Relaxed structures: amorphous Ge26Se64Te10

A learned potential made each cell by melting and quenching, and DFT then relaxed it at 0 K.

A cell of the glass, with its volume free (Ge26Se64Te10), relaxed in r2SCAN+rVV10:
100
Lattice="14.7257 0 0 0 14.7257 0 0 0 14.7257" pbc="T T T"
Se 14.122 12.234 0.17
Se 12.754 7.743 0.323
Se 4.273 9.616 0.274
Ge 6.346 13.682 0.606
Se 10.866 10.31 0.712
Te 9.573 4.079 0.754
Ge 4.235 7.279 0.758
Te 8.097 8.245 0.783
Ge 9.874 12.492 0.789
Se 6.464 6.341 0.929
Se 14.067 4.188 1.029
Se 7.208 1.093 1.291
Se 7.659 11.919 1.469
Se 4.289 13.772 1.801
Ge 12.329 0.456 2.21
Se 3.74 2.964 2.3
Ge 14.665 12.506 2.443
Te 10.628 5.923 2.486
Ge 5.18 1.102 2.557
Se 3.135 6.652 2.803
Se 2.004 11.367 2.85
Se 10.745 13.477 2.764
Ge 12.583 4.21 2.927
Se 14.543 0.061 3.071
Se 11.421 2.192 3.498
Se 0.149 7.786 3.472
Se 5.996 9.038 3.508
Se 13.277 11.18 3.85
Ge 5.022 6.927 4.23
Ge 0.588 10.015 4.173
Se 6.413 4.964 4.314
Se 12.69 7.962 4.403
Ge 4.624 3.418 4.481
Se 14.237 4.506 4.626
Se 9.688 10.569 4.741
Se 5.66 1.311 4.874
Se 5.856 10.342 5.451
Se 1.701 1.975 5.654
Se 12.015 13.6 5.849
Ge 13.16 6.181 5.903
Se 2.992 13.178 5.907
Se 8.24 7.347 6.037
Se 2.958 3.905 6.132
Ge 8.031 9.695 6.198
Se 1.53 9.525 6.298
Se 9.033 0.991 6.398
Se 4.234 7.096 6.438
Ge 10.202 12.242 6.373
Se 11.091 5.548 6.845
Se 12.865 2.091 6.993
Se 8.28 13.578 7.033
Ge 2.479 0.35 7.211
Ge 11.169 0.541 7.363
Ge 6.4 6.756 7.415
Ge 2.028 11.582 7.357
Se 14.546 6.78 7.738
Se 14.61 12.334 8.027
Ge 12.167 3.974 8.247
Se 6.703 4.557 8.257
Se 10.668 10.921 8.303
Se 8.357 10.53 8.434
Se 4.117 1.343 8.567
Se 0.47 14.551 8.601
Se 14.469 4.622 8.674
Se 5.52 12.314 8.946
Se 6.198 7.944 9.469
Te 3.389 11.095 9.51
Te 11.053 14.209 9.712
Te 7.389 1.058 10.043
Se 10.626 3.525 9.957
Ge 5.166 14.431 10.037
Se 3.337 5.188 10.15
Ge 5.702 5.711 10.12
Se 2.402 7.319 10.182
Se 1.7 2.286 10.741
Te 12.183 1.684 10.962
Ge 1.56 14.556 10.959
Se 12.2 9.668 11.696
Se 13.975 14.001 11.769
Se 4.106 13.946 12.149
Se 13.989 6.016 12.154
Se 6.624 5.499 12.268
Se 9.047 11.671 12.315
Ge 2.637 7.98 12.455
Te 7.426 1.649 12.707
Se 4.653 9.232 12.706
Se 0.933 9.6 12.771
Te 5.353 3.398 12.919
Ge 13.693 8.273 12.925
Te 0.654 2.897 12.981
Se 8.955 7.951 13.06
Ge 10.34 9.858 13.157
Se 6.011 12.827 13.157
Se 10.851 4.636 13.317
Se 10.199 13.465 13.361
Se 2.723 6.174 13.988
Ge 14.21 14.45 14.064
Ge 12.844 5.519 14.192
Se 1.448 0.998 14.476
Se 12.244 0.979 14.632

A cell of the glass, with its volume free (Ge26Se64Te10), relaxed in r2SCAN+rVV10:
100
Lattice="14.6723 0 0 0 14.6723 0 0 0 14.6723" pbc="T T T"
Se 2.831 12.214 0.139
Ge 5.401 2.866 0.238
Se 11.105 1.491 0.49
Se 14.359 9.551 0.477
Se 14.231 13.693 0.581
Se 5.331 5.209 0.787
Se 7.416 1.92 1.058
Se 10.659 8.29 1.068
Se 3.405 2.007 1.17
Se 7.788 11.19 1.201
Se 2.006 6.815 1.816
Se 12.061 4.219 2.035
Se 10.531 12.953 2.25
Se 7.781 7.397 2.453
Ge 11.148 0.494 2.715
Se 12.777 6.328 2.813
Ge 7.401 9.686 2.985
Ge 5.078 4.766 3.103
Se 4.25 2.487 3.324
Se 0.882 3.644 3.386
Ge 0.409 5.964 3.366
Se 5.084 9.991 3.355
Te 2.672 13.596 3.381
Se 13.374 0.672 3.509
Se 1.567 11.158 3.453
Ge 13.315 3.028 3.705
Se 9.759 2.053 3.853
Se 7.139 13.836 4.085
Ge 9.15 12.547 4.167
Se 7.044 4.298 4.328
Se 3.739 6.311 4.407
Ge 7.902 6.482 4.658
Se 8.888 10.293 4.724
Ge 4.853 8.351 5.065
Ge 8.616 0.541 5.344
Se 0.498 6.929 5.542
Te 1.815 0.162 5.591
Te 11.574 7.887 5.603
Se 12.941 11.307 5.575
Te 10.076 5.653 5.75
Te 0.875 10.656 5.79
Se 12.702 3.48 5.955
Se 10.241 13.597 6.018
Se 6.842 7.859 6.247
Se 5.333 2.156 6.402
Ge 14.43 4.938 6.646
Se 3.516 9.245 6.821
Te 4.218 11.819 6.885
Se 1.718 3.651 7.03
Se 7.624 1.711 7.166
Se 6.695 11.709 7.401
Te 3.912 0.278 7.473
Se 10.616 9.11 7.718
Ge 12.408 10.607 7.759
Se 4.285 6.261 8.494
Te 10.352 1.102 8.587
Se 13.451 5.57 8.724
Se 14.476 9.847 8.789
Ge 2.396 4.916 8.903
Se 0.772 13.657 9.024
Se 11.879 12.272 9.383
Se 0.763 6.553 9.507
Se 7.275 3.985 9.65
Se 14.554 2.578 9.818
Se 10.685 3.317 9.822
Ge 6.542 11.371 9.758
Ge 14.157 11.902 9.932
Te 7.862 14.591 10.084
Ge 5.165 4.9 10.206
Se 5.661 9.186 10.221
Se 9.26 7.121 10.525
Se 3.285 3.499 10.594
Se 8.775 10.965 10.554
Ge 0.26 0.473 10.796
Se 5.576 13.224 10.812
Ge 12.554 2.701 11.096
Ge 7.814 8.903 11.195
Ge 7.944 5.373 11.468
Se 12.628 0.259 11.806
Se 2.052 8.372 11.984
Se 5.79 6.151 12.125
Se 14.408 11.459 12.247
Se 1.999 0.222 12.391
Se 12.857 7.778 12.352
Te 9.102 0.024 12.529
Se 5.69 2.341 12.61
Se 12.743 3.989 13.094
Se 9.101 4.309 13.243
Se 10.841 10.942 13.328
Se 4.159 11.038 13.268
Ge 7.936 2.188 13.409
Ge 0.262 7.917 13.499
Se 7.429 8.567 13.515
Ge 1.039 13.035 13.479
Se 3.649 8.8 13.646
Se 14.558 2.744 13.9
Ge 13.192 0.834 14.207
Ge 12.208 9.175 14.178
Se 0.88 5.919 14.625
Ge 9.188 9.754 14.568

A cell of the glass, with its volume free (Ge26Se64Te10), relaxed in r2SCAN+rVV10:
100
Lattice="14.7516 0 0 0 14.7516 0 0 0 14.7516" pbc="T T T"
Se 9.846 6.963 0.084
Se 0.464 1.838 0.208
Se 3.723 3.495 0.155
Se 1.62 7.379 0.198
Se 7.002 14.411 0.334
Se 11.266 1.724 0.398
Se 5.933 7.391 0.514
Se 0.282 11.003 0.688
Ge 9.337 9.132 0.858
Se 4.633 11.086 0.852
Se 11.491 10.132 1.115
Se 2.877 8.338 2.21
Ge 1.166 9.919 2.603
Ge 6.713 14.288 2.65
Se 12.522 13.275 2.803
Se 7.95 5.394 2.912
Se 8.119 9.357 2.887
Se 8.824 0.587 3.192
Ge 12 9.145 3.204
Se 1.721 4.207 3.253
Se 5.866 3 3.415
Se 6.143 12.112 3.44
Se 14.22 8.476 3.55
Se 4.965 0.831 3.655
Se 11.18 6.978 3.689
Se 13.027 2.288 3.932
Ge 8.851 7.378 3.901
Se 1.132 0.122 4.071
Se 2.138 11.419 4.133
Se 9.482 4.084 4.193
Te 10.407 12.825 4.205
Ge 0.601 2.426 4.402
Ge 13.517 14.736 4.383
Ge 7.878 2.374 4.514
Te 3.925 9.681 4.68
Se 11.037 10.369 5.11
Ge 2.014 4.931 5.491
Te 7.214 12.885 5.676
Se 7.654 7.32 5.939
Se 0.926 6.935 6.214
Se 4.176 5.516 6.393
Se 12.733 13.975 6.531
Se 7.422 1.409 6.638
Se 1.11 3.048 6.625
Te 13.075 9.768 6.74
Se 6.324 10.824 6.956
Se 11.916 6.231 7.138
Te 3.673 14.156 7.202
Se 9.017 8.111 7.711
Se 11.19 2.394 7.787
Ge 2.612 6.583 7.851
Se 9.98 12.061 8.019
Te 14.294 0.263 8.246
Ge 8.855 2.414 8.22
Ge 8.264 10.379 8.222
Te 1.457 13.062 8.443
Ge 10.922 4.619 8.563
Se 8.541 4.71 8.65
Te 5.757 8.035 8.574
Se 4.946 2.991 8.721
Ge 11.709 10.634 8.797
Se 3.289 8.534 9.001
Se 5.459 13.918 8.989
Se 14.456 8.302 9.142
Se 1.603 4.987 9.336
Ge 12.345 7.165 9.263
Se 8.342 1.058 10.083
Ge 5.935 1.302 10.064
Se 10.828 8.81 10.096
Ge 3.38 3.785 10.339
Se 13.172 11.778 10.296
Se 11.984 5.259 10.612
Se 7.971 10.635 10.564
Ge 6.641 8.698 10.952
Ge 14.108 9.731 11.069
Se 3.46 13.104 11.272
Se 2.243 2.029 11.454
Se 7.932 6.824 11.614
Se 13.174 2.107 11.683
Se 4.443 5.361 11.744
Se 11.561 0.387 11.785
Se 1.511 10.055 11.92
Se 5.667 12.793 12.194
Se 4.779 9.2 12.281
Se 5.655 1.428 12.428
Te 0.304 5.173 12.627
Se 13.111 8.647 12.909
Te 9.815 1.749 13.009
Ge 5.329 3.681 13.16
Se 2.143 12.728 13.199
Ge 1.79 3.183 13.526
Ge 7.684 6.485 13.948
Ge 0.508 9.154 13.949
Ge 13.14 2.641 14.042
Se 8.165 10.434 13.988
Se 7.395 4.151 14.272
Ge 5.952 9.585 14.324
Se 13.23 4.991 14.372
Ge 5.09 13.165 14.455
Se 3.058 14.353 14.669

A cell of the glass, with its volume free (Ge26Se64Te10), relaxed in r2SCAN+rVV10:
100
Lattice="14.8285 0 0 0 14.8285 0 0 0 14.8285" pbc="T T T"
Ge 6.069 3.883 0.061
Se 8.534 8.951 0.056
Se 13.64 8.187 0.208
Ge 14.379 2.345 0.496
Se 3.772 14.355 0.519
Ge 2.79 12.214 0.68
Se 13.785 4.617 0.867
Se 12.53 0.931 1.013
Ge 11.427 4.31 0.953
Te 1.04 9.068 1.188
Se 7.176 5.593 1.293
Se 0.566 12.929 1.306
Se 8.325 13.499 1.652
Se 5.049 2.681 1.786
Se 3.892 10.547 1.784
Se 12.207 8.854 1.934
Ge 1.968 14.718 2.033
Se 1.968 6.903 2.13
Se 1.208 2.107 2.194
Se 11.664 12.264 2.777
Te 7.227 2.057 2.985
Se 10.476 4.137 3.126
Se 6.626 14.37 3.05
Se 13.032 7.386 3.556
Ge 9.631 13.189 3.607
Te 6.3 11.298 3.665
Se 2.947 14.189 4.118
Se 13.871 0.174 4.215
Se 10.086 0.645 4.29
Se 2.671 4.546 4.401
Ge 11.355 5.955 4.352
Se 6.279 5.605 4.538
Ge 2.279 6.911 4.514
Ge 12.853 12.901 4.714
Se 8.535 11.641 5.03
Se 9.581 7.378 5.102
Se 14.632 11.374 5.051
Se 4.2 8.117 5.22
Ge 1.044 14.603 5.464
Se 5.187 1.932 5.747
Ge 4.662 4.262 5.667
Te 3.014 10.319 5.939
Se 5.181 11.585 6.01
Se 12.717 5.01 6.058
Ge 8.072 5.794 6.085
Se 8.896 3.588 6.189
Se 0.959 7.701 6.388
Ge 10.727 0.303 6.567
Se 11.401 12.842 6.631
Se 0.647 12.675 6.819
Se 1.381 1.637 6.894
Ge 13.528 7.037 6.96
Se 12.594 1.662 7.084
Te 11.833 9.013 7.129
Te 3.729 1.184 7.709
Se 3.916 5.099 7.719
Se 7.58 6.847 8.134
Se 9.012 0.619 8.198
Ge 8.943 3.019 8.486
Se 13.699 10.146 8.476
Ge 5.893 5.38 8.949
Se 13.868 6.4 9.278
Ge 12.345 2.286 9.382
Se 14.604 3.047 9.663
Se 6.854 3.298 9.655
Se 7.792 12.703 9.688
Se 10.686 3.975 9.77
Se 4.289 11.497 9.809
Se 11.539 12.123 10.001
Ge 13.586 8.532 10.21
Se 0.644 12.544 10.43
Se 4.567 6.669 10.452
Ge 6.363 11.364 11.018
Se 12.369 0.694 11.123
Se 7.296 9.192 11.143
Ge 9.663 13.016 11.158
Te 5.71 0.053 11.305
Ge 2.853 12.691 11.259
Se 11.585 8.546 11.505
Se 3.172 0.168 11.607
Se 0.647 8.738 11.628
Te 9.989 0.635 11.968
Te 14.467 4.12 11.95
Ge 11.65 10.856 12.004
Ge 0.362 10.998 12.225
Se 7.806 5.992 12.317
Ge 5.45 6.326 12.594
Se 9.704 11.613 13.094
Se 2.587 11.154 13.199
Se 0.75 2.226 13.272
Ge 6.71 9.437 13.433
Se 6.083 11.768 13.356
Se 7.699 2.836 13.493
Se 4.255 4.504 13.503
Se 13.347 11.691 13.491
Te 6.958 0.413 13.711
Se 4.847 8.11 14.025
Se 10.85 6.12 14.359
Ge 8.527 6.596 14.493
Se 10.873 2.216 14.786

A cell of the glass, with its volume free (Ge26Se64Te10), relaxed in r2SCAN+rVV10:
100
Lattice="14.655 0 0 0 14.655 0 0 0 14.655" pbc="T T T"
Ge 1.227 12.464 0.419
Se 5.684 0.389 0.539
Te 2.485 5.675 0.593
Se 13.534 7.042 0.713
Se 13.956 3.257 0.957
Se 7.424 8.664 0.962
Ge 13.655 14.546 0.997
Te 3.479 8.2 1.162
Se 3.409 12.067 1.316
Ge 6.264 2.487 1.519
Se 10.685 10.218 1.589
Se 10.576 4.757 1.795
Ge 12.914 5.133 1.964
Se 14.046 12.394 1.952
Se 7.722 12.496 2.091
Ge 8.433 10.259 2.423
Se 13.238 1.651 2.577
Se 8.186 2.281 2.899
Se 1.947 0.671 2.994
Se 4.777 3.401 3.191
Ge 3.342 13.435 3.305
Te 2.189 8.509 3.505
Se 7.493 6.113 3.597
Ge 9.822 5.773 3.79
Se 5.333 14.552 4.042
Ge 6.905 3.876 4.117
Te 1.345 4.365 4.121
Se 13.796 5.613 4.143
Se 10.922 7.852 4.123
Ge 6.945 12.835 4.313
Se 7.951 9.583 4.644
Se 5.959 10.8 5.026
Se 2.387 12.082 5.004
Te 11.962 10.97 5.125
Ge 0.971 0.581 5.165
Se 9.051 13.56 5.22
Se 13.276 0.049 5.292
Te 4.014 7.718 5.508
Se 10.481 4.316 5.564
Se 0.967 2.792 6.104
Se 0.342 9.512 6.213
Se 6.815 3.575 6.445
Ge 10.665 7.905 6.535
Se 2.325 13.856 6.554
Te 13.119 12.769 6.935
Se 10.449 10.2 7.046
Ge 8.741 4.817 7.109
Se 10.53 1.466 7.222
Ge 2.356 8.732 7.237
Se 8.519 7.178 7.282
Ge 9.003 14.276 7.484
Se 12.473 6.754 7.573
Te 3.453 4.309 7.68
Ge 14.047 8.439 8.137
Se 6.889 0.299 8.265
Se 3.456 10.614 8.267
Se 4.911 6.232 8.575
Se 12.903 3.755 8.932
Se 1.377 7.342 8.888
Se 14.023 0.215 9.098
Ge 12.002 1.568 9.071
Se 8.991 3.87 9.313
Se 9.691 12.873 9.272
Se 1.659 11.582 9.425
Se 2.003 3.699 9.645
Se 13.295 10.086 9.712
Se 5.884 11.962 9.725
Ge 7.559 13.599 10.127
Se 5.72 2.779 10.252
Se 3.003 0.094 10.398
Ge 5.878 5.14 10.469
Te 11.063 9.171 10.498
Se 8.212 5.609 10.675
Se 13.607 13.4 10.878
Ge 3.491 2.379 10.981
Se 10.892 1.379 11.137
Ge 13.224 4.044 11.277
Ge 5.874 10.61 11.646
Te 0.103 6.078 11.659
Se 7.611 8.966 11.742
Ge 2.395 11.421 11.729
Se 3.788 9.512 11.9
Se 8.039 0.157 12.141
Se 4.544 6.166 12.133
Ge 12.825 0.557 12.234
Se 14.482 2.251 12.216
Se 3.538 13.464 12.341
Se 11.37 4.676 12.639
Se 5.995 1.077 12.941
Se 11.616 8.703 12.927
Ge 12.703 6.6 13.14
Se 3.176 2.656 13.328
Se 0.65 10.952 13.317
Se 6.359 11.818 13.602
Ge 7.961 10.075 13.83
Ge 4.434 4.62 13.901
Se 11.756 14.569 14.23
Se 0.969 0.05 14.309
Se 9.964 11.33 14.308
Se 6.66 4.246 14.614

A cell of the glass, with its volume free (Ge26Se64Te10), relaxed in r2SCAN+rVV10:
100
Lattice="14.7762 0 0 0 14.7762 0 0 0 14.7762" pbc="T T T"
Se 7.044 1.762 0.06
Se 7.276 7.136 0.144
Se 2.714 12.017 0.287
Se 11.661 0.982 0.407
Se 3.715 7.61 0.699
Se 3.13 1.29 0.961
Se 0.934 5.272 1.046
Se 11.989 6.859 1.153
Se 6.466 10.531 1.166
Se 8.864 4.312 1.311
Ge 5.773 8.301 1.647
Ge 5.402 1.223 1.674
Ge 3.22 13.824 1.757
Ge 13.673 5.569 2.229
Se 2.334 8.71 2.223
Se 5.512 13.739 2.38
Ge 10.67 5.363 2.467
Se 10.826 11.843 2.502
Se 9.221 0.75 2.837
Se 12.323 3.699 2.864
Se 9.044 8.396 2.913
Ge 8.175 2.877 3.084
Se 14.214 10.171 3.339
Se 5.827 2.776 3.402
Se 1.832 13.745 3.705
Se 0.88 2.815 3.945
Se 5.699 8.01 4.009
Ge 3.328 7.694 4.12
Ge 9.633 10.419 4.064
Se 11.902 13.219 4.097
Se 3.26 5.345 4.194
Se 9.826 6.668 4.308
Se 14.281 6.658 4.259
Se 7.524 11.363 4.621
Se 2.898 11.883 4.666
Se 8.402 14.622 4.835
Ge 1.038 4.993 4.917
Ge 12.857 11.244 4.977
Ge 1.067 10.44 5.068
Se 8.922 3.756 5.151
Te 14.219 1.676 5.711
Se 11.056 9.962 5.883
Se 2.221 8.582 6.049
Se 5.042 13.919 6.224
Ge 8.96 1.652 6.28
Se 14.417 11.358 6.745
Ge 7.409 11.168 6.992
Te 12.02 3.85 7.115
Se 0.857 5.041 7.276
Se 3.272 2.302 7.406
Se 5.108 10.903 7.48
Ge 0.966 2.685 7.575
Te 11.103 1.357 7.763
Se 7.183 1.971 7.821
Se 9.917 5.183 7.903
Te 5.777 8.408 7.917
Se 8.264 9.159 7.915
Ge 3.504 14.753 7.884
Ge 6.531 14.499 7.999
Se 8.396 13.05 8.139
Se 1.451 13.696 8.45
Se 12.221 7.947 8.99
Se 0.37 9.026 9.528
Se 14.594 2.231 9.589
Ge 10.924 6.066 9.812
Se 2.539 10.007 9.759
Se 4.932 14.473 9.763
Se 6.342 4.855 9.95
Se 2.733 6.137 10.257
Te 1.336 0.398 10.523
Se 10.889 11.142 10.737
Se 12.402 4.54 10.925
Ge 11.309 8.831 10.982
Se 9.473 7.317 11.241
Ge 3.001 8.258 11.298
Se 7.918 1.361 11.361
Te 8.109 3.884 11.515
Ge 4.739 5.698 11.494
Se 12.102 0.49 11.59
Ge 14.613 9.561 11.81
Se 14.561 11.97 11.935
Se 7.457 10.226 12.142
Se 4.103 2.201 12.182
Se 5.131 7.947 12.239
Ge 9.547 11.204 12.689
Te 3.408 12.841 12.749
Ge 6.068 0.995 12.837
Se 12.804 8.399 12.758
Se 11.238 4.186 12.986
Se 5.863 13.383 13.002
Se 1.583 8.713 13.166
Ge 12.447 2.152 13.27
Se 0.029 2.548 13.283
Te 0.17 5.068 13.435
Se 9.299 13.383 13.524
Ge 11.59 14.016 13.546
Te 4.391 4.273 13.624
Te 13.508 12.354 14.209
Ge 7.781 9.382 14.346
Se 10.127 9.767 14.514
